Relaxed surfaces of CuGaSnS4 (I-4)

Miller indices refer to the conventional cell with roughly a = 5.5 Å, c = 10.5 Å. A slab's termination, or an adsorbate's site, needn't be the most stable one. Unless it was free, the lattice is the bulk crystal's, which may come from another functional.

A (110) slab (8 Cu, 8 Ga, 32 S and 8 Sn atoms), relaxed in r2SCAN+rVV10:
56
Lattice="7.5436 0 0 0 10.315 0 0 0 29.4793" pbc="T T F"
S 0.225 1.357 7.083
S 4.063 1.426 7.339
Ga 2.14 2.339 7.642
S 1.908 4.515 8.099
Sn 4.134 5.748 8.662
S 5.819 3.833 8.932
Sn 7.483 10.176 8.94
S 5.597 8.748 9.004
S 2.027 8.857 8.99
Cu 3.912 10.229 8.963
Cu 0.182 4.92 9.368
S 3.741 1.359 10.799
Ga 5.695 2.573 10.821
S 0.074 1.338 10.911
S 7.502 6.524 10.889
Ga 1.961 7.695 10.945
S 3.815 6.439 11.05
Cu 0.017 0.033 12.775
Sn 3.779 0.013 12.817
S 1.963 3.708 12.788
S 5.599 3.674 12.84
S 5.755 8.939 12.788
Cu 3.796 5.07 12.851
Sn 7.538 5.112 12.86
S 1.811 8.932 12.873
S 3.719 6.508 14.633
S 7.502 1.355 14.653
Ga 5.651 7.721 14.712
S 3.824 1.35 14.846
Ga 1.893 2.564 14.768
S 0.042 6.513 14.826
S 5.732 3.774 16.607
S 1.945 8.832 16.639
Cu 3.748 10.228 16.628
Sn 0.006 10.27 16.619
S 1.789 3.781 16.691
Sn 3.765 5.171 16.663
Cu 7.526 5.19 16.705
S 5.58 8.865 16.692
S 3.729 1.281 18.43
Ga 5.583 2.538 18.534
S 0.042 1.366 18.591
S 7.47 6.495 18.568
S 3.803 6.517 18.68
Ga 1.849 7.73 18.659
Cu 7.362 10.078 20.111
S 1.946 3.59 20.475
S 5.516 3.699 20.49
Sn 0.061 5.018 20.54
Cu 3.632 5.071 20.516
S 1.725 8.991 20.548
Sn 3.409 0.591 20.817
S 5.636 9.672 21.38
Ga 5.404 7.497 21.838
S 3.48 6.583 22.141
S 7.318 6.515 22.397

A (110) slab (12 Cu, 12 Ga, 48 S and 12 Sn atoms), relaxed in r2SCAN+rVV10 with the first 26 atoms held:
84
Lattice="7.5436 0 0 0 10.315 0 0 0 37.023" pbc="T T F"
S 3.829 1.399 14.796
S 0.057 6.556 14.796
Sn 0 0 16.626
Cu 3.772 0 16.626
S 5.714 3.759 16.569
Cu 0 5.157 16.626
Sn 3.772 5.157 16.626
S 1.942 8.916 16.569
S 1.83 3.759 16.682
S 5.602 8.916 16.682
S 3.715 1.399 18.455
Ga 5.658 2.579 18.511
S 7.487 6.556 18.455
Ga 1.886 7.736 18.511
S 0.057 1.399 18.567
S 3.829 6.556 18.567
S 1.942 3.759 20.34
S 5.714 8.916 20.34
Cu 0 0 20.397
Sn 3.772 0 20.397
Sn 0 5.157 20.397
Cu 3.772 5.157 20.397
S 5.602 3.759 20.454
S 1.83 8.916 20.454
S 7.487 1.399 22.227
S 3.715 6.556 22.227
S 0.228 1.393 7.055
S 4.067 1.464 7.307
Ga 2.144 2.377 7.605
S 1.907 4.549 8.07
Sn 4.14 5.785 8.625
S 5.82 3.863 8.907
Sn 7.485 10.217 8.916
Cu 3.914 10.268 8.932
S 5.6 8.788 8.98
S 2.029 8.898 8.957
Cu 0.182 4.953 9.341
S 3.744 1.393 10.776
Ga 5.697 2.608 10.799
S 0.073 1.369 10.895
S 7.499 6.565 10.853
Ga 1.965 7.73 10.908
S 3.81 6.466 11.016
Sn 3.783 0.037 12.786
Cu 0.016 0.056 12.756
S 5.604 3.717 12.817
S 1.963 3.754 12.766
Cu 3.802 5.108 12.828
Sn 7.539 5.158 12.825
S 1.815 8.959 12.841
S 5.757 8.96 12.771
S 7.493 1.38 14.636
S 3.731 6.534 14.629
Ga 1.883 2.577 14.722
Ga 5.658 7.761 14.706
Ga 1.886 2.603 22.317
Ga 5.661 7.734 22.301
S 3.813 1.376 22.394
S 0.05 6.537 22.387
Sn 0.005 0 24.198
S 5.729 3.801 24.182
Sn 3.76 5.195 24.237
S 1.939 8.874 24.206
Cu 3.742 10.265 24.195
S 1.787 3.802 24.251
Cu 7.528 5.214 24.267
S 5.581 8.912 24.256
S 3.734 1.308 26.007
Ga 5.579 2.573 26.115
S 7.471 6.526 26.128
S 0.044 1.407 26.17
S 3.799 6.551 26.247
Ga 1.846 7.765 26.224
Cu 7.362 10.111 27.682
S 1.944 3.63 28.043
S 5.514 3.74 28.066
Sn 0.058 5.059 28.107
Cu 3.63 5.111 28.091
S 1.724 9.02 28.116
Sn 3.404 0.628 28.398
S 5.636 9.706 28.953
Ga 5.4 7.535 29.418
S 3.476 6.622 29.716
S 7.316 6.551 29.968
